Relaxed structures from a DFT study of a stack of SiO2 on Si(110)

They can include metastable forms and reference structures, such as a clean host or a free molecule. Learned potentials proposed many of the starting structures, and made any amorphous part.

A periodic cell (H6O73Si152), relaxed in r2SCAN:
231
Lattice="10.8886 0 0 0 11.5491 0 -0.1241 0.8352 31.0585" pbc="T T T"
Si 1.527 4.098 0.53
Si 1.505 0.317 0.608
Si 7.93 2.16 0.622
Si 7.964 6.083 0.637
Si 2.87 6.048 0.678
Si 1.441 7.899 0.67
Si 2.729 9.87 0.701
Si 6.633 0.209 0.831
Si 2.911 2.201 0.763
Si 6.676 4.134 0.844
Si 8.075 9.927 0.804
Si 6.692 8.037 0.856
Si 9.507 2.2 2.429
Si 0.034 4.115 2.43
Si 9.524 6.04 2.447
Si 0.018 0.298 2.488
Si -0.001 7.958 2.549
Si 9.547 9.909 2.618
Si 4.074 6.041 2.696
Si 3.997 9.884 2.69
Si 5.35 0.25 2.76
Si 4.056 2.207 2.785
Si 5.404 4.119 2.778
Si 5.386 7.994 2.773
Si 8.188 2.195 4.446
Si 1.297 0.282 4.503
Si 1.291 4.126 4.47
Si 8.192 6.041 4.454
Si 1.302 7.964 4.529
Si 6.821 0.27 4.573
Si 2.64 2.205 4.614
Si 6.839 4.12 4.594
Si 2.657 6.043 4.555
Si 6.832 7.97 4.596
Si 2.639 9.897 4.577
Si 8.184 9.899 4.553
Si 9.501 2.195 6.415
Si 10.852 4.125 6.422
Si 9.499 6.049 6.425
Si 5.427 0.276 6.476
Si 10.858 0.274 6.451
Si 4.06 2.202 6.49
Si 5.435 4.122 6.486
Si 4.06 6.042 6.457
Si 5.428 7.969 6.488
Si 10.857 7.968 6.469
Si 4.058 9.897 6.467
Si 9.508 9.896 6.488
Si 8.137 2.197 8.35
Si 1.346 0.272 8.374
Si 6.775 0.273 8.401
Si 2.703 2.2 8.405
Si 1.338 4.123 8.352
Si 6.778 4.122 8.408
Si 2.707 6.045 8.383
Si 8.133 6.05 8.357
Si 1.347 7.969 8.387
Si 6.771 7.972 8.419
Si 2.708 9.895 8.402
Si 8.134 9.896 8.399
Si 4.056 2.197 10.329
Si 9.504 2.194 10.272
Si -0.028 4.126 10.276
Si 5.418 4.122 10.329
Si 4.06 6.048 10.313
Si 9.502 6.052 10.277
Si -0.015 7.971 10.315
Si 5.42 7.973 10.349
Si 4.057 9.895 10.34
Si 9.509 9.892 10.309
Si -0.022 11.819 10.299
Si 5.416 11.82 10.324
Si 2.679 2.196 12.236
Si 8.142 2.192 12.198
Si 1.329 4.13 12.207
Si 6.787 4.124 12.241
Si 2.698 6.051 12.23
Si 8.146 6.053 12.206
Si 8.158 9.894 12.236
Si 1.329 11.813 12.237
Si 6.788 11.809 12.234
Si 1.335 7.974 12.258
Si 6.785 7.982 12.276
Si 2.698 9.897 12.271
Si 4.068 2.18 14.131
Si 9.519 2.19 14.101
Si -0.027 4.121 14.13
Si 4.082 6.066 14.137
Si 9.499 6.058 14.126
Si 5.419 11.819 14.15
Si 5.411 4.11 14.157
Si -0.021 7.974 14.196
Si 5.417 7.992 14.212
Si 4.037 9.901 14.224
Si 9.498 9.888 14.174
Si -0.023 11.813 14.168
Si 8.208 2.197 16.033
Si 1.456 4.103 15.963
Si 8.072 6.049 15.994
Si 2.715 6.062 16.034
Si 2.769 2.162 16.074
Si 6.782 4.092 16.065
Si 8.078 9.903 16.059
Si 1.322 11.845 16.112
Si 6.782 11.851 16.063
Si 1.3 7.965 16.163
Si 6.705 7.986 16.195
Si 2.67 9.896 16.18
Si 9.499 5.936 17.816
Si 9.63 2.326 17.936
Si 0.17 4.189 17.864
Si 4.117 2.178 18.02
Si 5.451 4.108 18.022
Si 4.026 5.982 17.974
Si 10.681 7.959 18.014
Si 9.416 9.958 17.963
Si -0.051 11.818 18.048
Si 5.456 11.794 18.008
Si 5.283 7.935 18.162
Si 3.99 9.972 18.167
O 8.583 2.76 19.141
O 8.585 5.515 19.133
H 3.211 2.184 19.209
O 0.995 4.332 19.302
O 3.085 5.947 19.324
O 6.431 11.707 19.335
O 6.364 4.133 19.406
O 8.531 10.081 19.356
O 0.857 11.605 19.408
O 6.091 7.663 19.594
O 3.128 10.282 19.553
Si 7.951 4.14 19.719
Si 1.897 5.328 20.218
Si 0.276 7.92 20.302
Si 7.432 10.842 20.26
Si 1.765 10.658 20.364
O 1.024 6.558 20.799
O 1.057 9.264 20.767
H 9.837 7.945 20.944
Si 6.105 8.179 21.121
O 6.656 9.701 21.106
O 8.293 4.127 21.273
O 8.095 11.882 21.303
O 2.5 4.507 21.459
O 1.96 11.462 21.741
O 4.621 8.216 21.786
O 6.978 7.199 22.093
O 3.11 2.098 22.376
O 4.958 3.985 22.36
Si 3.363 3.689 22.524
Si 8.738 4.602 22.731
Si 7.709 0.834 22.793
O 6.617 2.017 22.785
O 9.193 6.164 22.803
Si 2.093 0.979 22.947
O 9.98 3.724 23.243
Si 8.101 7.27 23.278
O 0.72 1.693 23.425
Si 6.092 3.417 23.385
Si 4.442 8.335 23.393
O 8.414 8.865 23.443
O 9.041 1.28 23.562
O 7.379 4.377 23.606
O 7.022 11.169 23.576
O 3.196 9.272 23.766
Si 10.222 2.293 23.967
O 4.126 6.859 24.002
O 5.816 8.929 24.031
O 2.94 4.056 24.054
Si 7.227 9.712 24.196
O 2.689 11.773 24.254
H 0.357 9.216 24.628
O 0.779 10.077 24.615
O 5.348 3.271 24.828
O 7.828 6.848 24.84
Si 2.379 10.262 24.757
Si 3.899 3.797 25.345
Si 3.614 6.695 25.535
O 10.136 2.535 25.575
O 2.01 6.958 25.629
O 7.596 9.916 25.758
O 10.294 7.164 25.91
O 9.084 4.885 26.126
O 4.005 5.23 26.102
Si 8.816 6.48 26.075
H 6.699 0.709 26.284
O 3.261 2.677 26.302
O 2.856 10.015 26.291
O 4.373 7.844 26.369
Si 9.47 3.438 26.741
Si 0.812 7.028 26.711
Si 6.775 10.886 26.783
O 5.304 10.284 26.959
Si 4.071 9.276 27.064
O 8.13 2.799 27.402
O 8.141 7.041 27.429
O 1.372 1.296 27.572
Si 2.65 2.268 27.727
O 0.884 5.739 27.655
O 1.024 8.289 27.686
O 10.477 3.575 28.006
O 7.479 10.856 28.239
O 9.864 12.016 28.346
O 2.179 3.615 28.503
O 9.692 9.412 28.496
O 3.74 1.469 28.623
Si 0.8 4.453 28.605
O 3.856 8.898 28.627
O 7.374 4.952 28.705
Si 0.541 12.113 28.747
O 5.927 2.834 28.846
Si 7.449 3.353 28.766
Si 7.416 6.55 28.78
O 5.908 7.143 28.859
Si 0.366 9.169 28.852
O 1.117 10.605 28.919
Si 8.936 10.793 28.884
Si 4.759 7.994 29.629
Si 4.806 2.047 29.691
O 8.3 2.91 30.086
O 8.295 6.981 30.086
O 0.673 1.325 30.173
O 0.564 4.871 30.151
O 0.481 8.498 30.315
O 3.763 6.993 30.427
O 5.532 0.883 30.546
O 8.861 10.873 30.492
O 5.514 8.994 30.646
H 3.545 10.704 30.617
O 4.011 3.028 30.703
H 5.591 5.031 30.772

A periodic cell (H6O73Si152), relaxed in HSE06:
231
Lattice="10.8886 0 0 0 11.5491 0 -0.1241 0.8352 31.0585" pbc="T T T"
Si 1.528 4.094 0.547
Si 1.512 0.314 0.641
Si 7.931 2.165 0.653
Si 2.87 6.047 0.692
Si 7.961 6.085 0.655
Si 1.443 7.899 0.692
Si 2.731 9.867 0.736
Si 2.913 2.201 0.79
Si 8.062 9.931 0.819
Si 6.627 0.218 0.855
Si 6.677 4.137 0.871
Si 6.686 8.036 0.874
Si 0.032 4.117 2.443
Si 0.015 0.298 2.509
Si 9.508 2.201 2.452
Si 9.522 6.041 2.462
Si -0.005 7.959 2.563
Si 9.544 9.909 2.627
Si 4.073 6.041 2.711
Si 3.998 9.884 2.718
Si 5.348 0.251 2.784
Si 4.06 2.21 2.807
Si 5.405 4.123 2.802
Si 5.383 7.994 2.791
Si 1.297 0.282 4.517
Si 8.188 2.196 4.462
Si 1.289 4.128 4.48
Si 8.192 6.042 4.466
Si 1.3 7.964 4.54
Si 6.824 0.271 4.588
Si 2.637 2.207 4.627
Si 6.841 4.122 4.612
Si 2.655 6.044 4.565
Si 6.833 7.97 4.608
Si 2.636 9.897 4.596
Si 8.185 9.899 4.562
Si 9.503 2.196 6.425
Si 10.851 4.126 6.429
Si 9.5 6.05 6.432
Si 5.426 0.276 6.484
Si 10.856 0.275 6.46
Si 4.061 2.203 6.497
Si 5.434 4.123 6.495
Si 4.061 6.043 6.462
Si 5.427 7.969 6.495
Si 10.857 7.968 6.476
Si 4.059 9.898 6.478
Si 9.51 9.896 6.493
Si 1.348 0.272 8.377
Si 6.776 0.273 8.404
Si 2.703 2.2 8.407
Si 8.136 2.198 8.353
Si 1.34 4.124 8.353
Si 6.779 4.123 8.412
Si 2.707 6.046 8.385
Si 8.133 6.051 8.358
Si 1.349 7.97 8.389
Si 6.772 7.972 8.422
Si 2.709 9.896 8.407
Si 8.133 9.896 8.4
Si 4.057 2.198 10.326
Si 9.506 2.196 10.27
Si -0.027 4.127 10.273
Si 5.418 4.123 10.327
Si 4.061 6.049 10.311
Si 9.504 6.053 10.273
Si -0.015 7.972 10.312
Si 5.421 7.974 10.349
Si 4.06 9.895 10.339
Si 9.511 9.893 10.306
Si -0.022 11.819 10.296
Si 5.417 11.821 10.323
Si 2.678 2.196 12.227
Si 8.142 2.194 12.191
Si 1.331 4.131 12.199
Si 6.79 4.125 12.232
Si 2.698 6.052 12.223
Si 8.147 6.054 12.197
Si 1.337 7.976 12.25
Si 8.159 9.894 12.229
Si 1.331 11.812 12.228
Si 6.791 11.809 12.227
Si 6.788 7.982 12.271
Si 2.699 9.898 12.265
Si 4.071 2.181 14.114
Si 9.524 2.19 14.087
Si -0.026 4.123 14.118
Si 5.41 4.112 14.14
Si 4.084 6.069 14.126
Si 9.503 6.06 14.111
Si 5.42 11.82 14.138
Si -0.019 7.974 14.182
Si 5.419 7.993 14.203
Si 4.04 9.901 14.214
Si 9.5 9.888 14.163
Si -0.022 11.813 14.154
Si 1.464 4.104 15.943
Si 8.211 2.198 16.014
Si 6.79 4.092 16.037
Si 2.716 6.065 16.02
Si 8.072 6.052 15.971
Si 8.077 9.903 16.043
Si 6.785 11.852 16.046
Si 2.774 2.162 16.053
Si 1.3 7.966 16.147
Si 1.327 11.846 16.09
Si 6.704 7.986 16.187
Si 2.669 9.896 16.163
Si 0.177 4.193 17.84
Si 9.501 5.935 17.787
Si 9.639 2.33 17.909
Si 9.417 9.966 17.944
Si 4.128 2.178 17.991
Si 5.464 4.103 17.989
Si 4.035 5.974 17.956
Si 10.673 7.961 17.99
Si -0.046 11.823 18.021
Si 5.458 11.791 17.988
Si 3.985 9.975 18.149
Si 5.276 7.935 18.154
O 8.604 2.76 19.12
O 8.591 5.508 19.1
H 3.225 2.191 19.179
O 0.995 4.337 19.278
O 3.106 5.911 19.308
O 8.54 10.104 19.338
O 6.424 11.696 19.317
O 6.379 4.121 19.367
O 0.859 11.615 19.381
O 3.125 10.299 19.531
O 6.072 7.668 19.589
Si 7.961 4.136 19.689
Si 1.903 5.322 20.196
Si 7.431 10.845 20.243
Si 0.283 7.921 20.273
Si 1.76 10.668 20.338
O 1.057 9.27 20.724
O 1.047 6.568 20.759
H 9.854 7.936 20.931
Si 6.108 8.181 21.116
O 6.67 9.695 21.085
O 8.294 4.131 21.244
O 8.077 11.888 21.293
O 2.48 4.506 21.451
O 1.93 11.46 21.725
O 4.632 8.225 21.791
O 6.98 7.205 22.088
O 4.93 3.957 22.344
O 3.061 2.096 22.357
Si 3.335 3.678 22.513
Si 8.716 4.595 22.709
Si 7.69 0.823 22.786
O 6.6 2.004 22.786
O 9.178 6.152 22.793
Si 2.056 0.972 22.933
O 9.942 3.706 23.237
Si 8.097 7.262 23.279
O 0.684 1.679 23.421
Si 6.068 3.406 23.368
Si 4.449 8.339 23.396
O 8.417 8.854 23.445
O 9.015 1.263 23.568
O 7.346 4.378 23.566
O 7.007 11.15 23.556
O 3.219 9.293 23.764
Si 10.191 2.282 23.967
O 2.927 4.044 24.045
O 4.102 6.871 24.002
O 5.829 8.907 24.038
Si 7.231 9.704 24.191
O 2.667 11.777 24.239
H 0.394 9.184 24.621
O 0.797 10.052 24.626
O 5.334 3.271 24.814
O 7.839 6.84 24.842
Si 2.391 10.266 24.757
Si 3.888 3.794 25.333
Si 3.6 6.697 25.534
O 10.108 2.533 25.573
O 1.999 6.956 25.647
O 7.607 9.929 25.744
O 10.289 7.148 25.939
O 9.066 4.879 26.138
O 3.995 5.228 26.082
Si 8.809 6.472 26.088
H 6.681 0.708 26.274
O 3.257 2.681 26.302
O 2.886 10.028 26.286
O 4.363 7.837 26.372
Si 0.809 7.032 26.735
Si 9.466 3.438 26.751
Si 6.786 10.888 26.775
O 5.329 10.26 26.968
Si 4.084 9.271 27.066
O 8.141 2.801 27.439
O 8.128 7.032 27.438
O 1.391 1.296 27.604
Si 2.662 2.277 27.734
O 0.894 5.76 27.695
O 1.016 8.302 27.696
O 10.494 3.588 27.993
O 7.506 10.875 28.219
O 9.886 12.019 28.38
O 2.189 3.625 28.499
O 9.7 9.423 28.529
O 3.763 1.494 28.625
Si 0.81 4.457 28.615
O 3.871 8.895 28.628
O 7.382 4.954 28.733
Si 7.462 3.359 28.801
Si 7.414 6.55 28.798
Si 0.562 12.111 28.776
O 5.943 2.845 28.888
O 5.905 7.133 28.878
Si 0.373 9.175 28.873
O 1.13 10.604 28.943
Si 8.943 10.803 28.899
Si 4.759 7.991 29.641
Si 4.81 2.061 29.713
O 8.309 2.925 30.123
O 8.286 6.984 30.105
O 0.694 1.316 30.204
O 0.575 4.85 30.166
O 0.495 8.504 30.333
O 3.755 7.002 30.441
O 8.828 10.883 30.501
O 5.524 0.898 30.575
O 4 3.03 30.721
O 5.515 8.985 30.661
H 3.55 10.703 30.654
H 5.589 5.027 30.802
